Relaxed crystal structures

CaPb2TeO6 (P21/c), relaxed in r2SCAN:
{"group": "P2_1/c", "cell": {"a": 5.689, "b": 6.112, "c": 10.123, "beta": 124.31}, "sites": [["Ca", "2a", 0, 0, 0], ["Pb", "4e", 0.2248, 0.0539, 0.7291], ["Te", "2d", 0.5, 0, 0.5], ["O", "4e", 0.2145, 0.1853, 0.4907], ["O", "4e", 0.2524, 0.7557, 0.4565], ["O", "4e", 0.3234, 0.0423, 0.273]]}

CaLa2TiO6 (P21/c), relaxed in r2SCAN:
{"group": "P2_1/c", "cell": {"a": 5.677, "b": 5.876, "c": 9.943, "beta": 125.04}, "sites": [["Ca", "2a", 0, 0, 0], ["La", "4e", 0.2345, 0.0514, 0.7481], ["Ti", "2d", 0.5, 0, 0.5], ["O", "4e", 0.168, 0.1817, 0.4484], ["O", "4e", 0.2598, 0.7202, 0.438], ["O", "4e", 0.3774, 0.0421, 0.2707]]}

CaBi2ZrO6 (P21/c), relaxed in r2SCAN:
{"group": "P2_1/c", "cell": {"a": 5.677, "b": 6.141, "c": 9.952, "beta": 123.84}, "sites": [["Ca", "2a", 0, 0, 0], ["Bi", "4e", 0.2358, 0.0339, 0.748], ["Zr", "2d", 0.5, 0, 0.5], ["O", "4e", 0.124, 0.1652, 0.4395], ["O", "4e", 0.2814, 0.6996, 0.4306], ["O", "4e", 0.4069, 0.0526, 0.2644]]}

CaCeBi2O6 (C2/m), relaxed in r2SCAN:
{"group": "C2/m", "cell": {"a": 13.258, "b": 3.95, "c": 6.158, "beta": 97.45}, "sites": [["Ce", "2a", 0, 0, 0], ["Ca", "2d", 0, 0.5, 0.5], ["Bi", "4i", 0.254, 0, 0.759], ["O", "4i", 0.0755, 0, 0.7016], ["O", "4i", 0.4259, 0, 0.8221], ["O", "4i", 0.2143, 0, 0.0937]]}

CaCeBi2O6 (P-1), relaxed in r2SCAN:
{"group": "P-1", "cell": {"a": 5.985, "b": 7.515, "c": 7.74, "alpha": 60.43, "beta": 90.5, "gamma": 90.35}, "sites": [["Ce", "2i", 0.7342, 0.8303, 0.0756], ["Ca", "2i", 0.7418, 0.3382, 0.0775], ["Bi", "2i", 0.2484, 0.6728, 0.4067], ["Bi", "2i", 0.2381, 0.1706, 0.4096], ["O", "2i", 0.1242, 0.8277, 0.1041], ["O", "2i", 0.1366, 0.316, 0.1056], ["O", "2i", 0.5126, 0.013, 0.1835], ["O", "2i", 0.5301, 0.5531, 0.1955], ["O", "2i", 0.8646, 0.6614, 0.43], ["O", "2i", 0.8644, 0.1593, 0.4295]]}

CaCeBi2O6 (P-1), relaxed in r2SCAN:
{"group": "P-1", "cell": {"a": 8.146, "b": 7.457, "c": 5.605, "alpha": 91.45, "beta": 86.38, "gamma": 90.54}, "sites": [["Ce", "2i", 0.5962, 0.1263, 0.2568], ["Ca", "2i", 0.6017, 0.6259, 0.2387], ["Bi", "2i", 0.8637, 0.8784, 0.8002], ["Bi", "2i", 0.8401, 0.3698, 0.791], ["O", "2i", 0.8738, 0.1175, 1.0409], ["O", "2i", 0.8619, 0.6276, 0.9741], ["O", "2i", 0.6257, 0.8855, -0.0195], ["O", "2i", 0.6228, 0.3613, 0.0004], ["O", "2i", 0.6335, 0.8883, 0.4874], ["O", "2i", 0.6587, 0.3668, 0.5016]]}

CaCeBi2O6 (P-1), relaxed in r2SCAN:
{"group": "P-1", "cell": {"a": 6.798, "b": 7.66, "c": 6.817, "alpha": 90.56, "beta": 108.63, "gamma": 73.32}, "sites": [["Ce", "2i", 0.7403, 0.8116, 0.5629], ["Ca", "2i", 0.7397, 0.3179, 0.5759], ["Bi", "2i", 0.2197, 0.9442, 0.8964], ["Bi", "2i", 0.2243, 0.449, 0.8767], ["O", "2i", 0.8701, 0.0258, 0.7976], ["O", "2i", 0.8761, 0.5438, 0.7835], ["O", "2i", 0.1341, 0.2112, 0.7264], ["O", "2i", 0.1376, 0.7234, 0.7103], ["O", "2i", 0.4368, 0.9032, 0.6289], ["O", "2i", 0.4038, 0.3863, 0.636]]}

CaBi2ThO6 (P-1), relaxed in r2SCAN:
{"group": "P-1", "cell": {"a": 6.818, "b": 7.582, "c": 7.045, "alpha": 75.9, "beta": 97.28, "gamma": 74.15}, "sites": [["Th", "2i", 0.7429, 0.7911, 0.5943], ["Ca", "2i", 0.7346, 0.2986, 0.5883], ["Bi", "2i", 0.1905, 0.8716, 0.8698], ["Bi", "2i", 0.1979, 0.3704, 0.8532], ["O", "2i", 0.8565, -0.0445, 0.8232], ["O", "2i", 0.8616, 0.4675, 0.8063], ["O", "2i", 0.1093, 0.1699, 0.6973], ["O", "2i", 0.1212, 0.6784, 0.7011], ["O", "2i", 0.3983, 0.8834, 0.6153], ["O", "2i", 0.3789, 0.3719, 0.6106]]}

CaCeBi2O6 (P-1), relaxed in r2SCAN:
{"group": "P-1", "cell": {"a": 6.769, "b": 7.413, "c": 6.986, "alpha": 76.51, "beta": 99.01, "gamma": 74.18}, "sites": [["Ce", "2i", 0.7387, 0.7945, 0.585], ["Ca", "2i", 0.7344, 0.299, 0.5841], ["Bi", "2i", 0.1923, 0.8689, 0.881], ["Bi", "2i", 0.1975, 0.37, 0.8625], ["O", "2i", 0.8553, -0.048, 0.8342], ["O", "2i", 0.8576, 0.4709, 0.8127], ["O", "2i", 0.1096, 0.1667, 0.699], ["O", "2i", 0.116, 0.6816, 0.698], ["O", "2i", 0.4093, 0.8822, 0.6152], ["O", "2i", 0.3795, 0.3673, 0.611]]}

CaCeBi2O6 (Cm), relaxed in r2SCAN:
{"group": "Cm", "cell": {"a": 13.534, "b": 3.777, "c": 6.705, "beta": 117.07}, "sites": [["Ce", "2a", 0.37, 0, 0.565], ["Ca", "2a", 0.6375, 0, 0.4909], ["Bi", "2a", 0.1262, 0, 0.976], ["Bi", "2a", 0.8923, 0, 0.0878], ["O", "2a", 0.9458, 0, 0.8065], ["O", "2a", 0.0709, 0, 0.2433], ["O", "2a", 0.58, 0, 0.7744], ["O", "2a", 0.4314, 0, 0.291], ["O", "2a", 0.2588, 0, 0.7066], ["O", "2a", 0.7812, 0, 0.3672]]}

CaCeBi2O6 (Pm), relaxed in r2SCAN:
{"group": "Pm", "cell": {"a": 5.539, "b": 5.583, "c": 11.515, "beta": 95.53}, "sites": [["Ca", "1a", 0, 0, 0], ["Ca", "1b", 0.4099, 0.5, 0.5604], ["Ce", "1a", 0.4529, 0, 0.7853], ["Ce", "1b", 0.9456, 0.5, 0.7842], ["Bi", "1a", 0.3632, 0, 0.3273], ["Bi", "1a", 0.9167, 0, 0.5757], ["Bi", "1b", 0.489, 0.5, 0.9965], ["Bi", "1b", 0.9528, 0.5, 0.3136], ["O", "1a", 0.1147, 0, 0.1876], ["O", "1b", 0.6751, 0.5, 0.4121], ["O", "2c", 0.1689, 0.2425, 0.6725], ["O", "2c", 0.1699, 0.2514, 0.4172], ["O", "2c", 0.2321, 0.2588, 0.9061], ["O", "2c", 0.6792, 0.2441, 0.6754], ["O", "2c", 0.7185, 0.258, 0.911]]}

CaCeBi2O6 (Pm), relaxed in r2SCAN:
{"group": "Pm", "cell": {"a": 5.632, "b": 3.739, "c": 8.058, "beta": 93.81}, "sites": [["Ca", "1a", 0, 0, 0], ["Ce", "1b", 0.4981, 0.5, 0.1906], ["Bi", "1a", 0.9382, 0, 0.4637], ["Bi", "1b", 0.542, 0.5, 0.7514], ["O", "1a", 0.2776, 0, 0.2472], ["O", "1a", 0.7502, 0, 0.7194], ["O", "1a", 0.7584, 0, 0.2264], ["O", "1b", 0.2633, 0.5, 0.9606], ["O", "1b", 0.7355, 0.5, 0.4669], ["O", "1b", 0.7431, 0.5, 0.9755]]}

CaCeBi2O6 (P2/m), relaxed in r2SCAN:
{"group": "P2/m", "cell": {"a": 7.803, "b": 3.883, "c": 11.077, "beta": 94.82}, "sites": [["Ce", "2m", 0.2679, 0, 0.506], ["Ca", "2n", 0.4658, 0.5, 0.2649], ["Bi", "2m", 0.2831, 0, 0.0092], ["Bi", "2n", -0.0193, 0.5, 0.2781], ["O", "2m", 0.5162, 0, 0.1225], ["O", "2n", 0.244, 0.5, 0.1009], ["O", "2m", -0.0133, 0, 0.3704], ["O", "2m", 0.4806, 0, 0.3839], ["O", "2n", 0.2226, 0.5, 0.3822], ["O", "2n", 0.7432, 0.5, 0.3693]]}
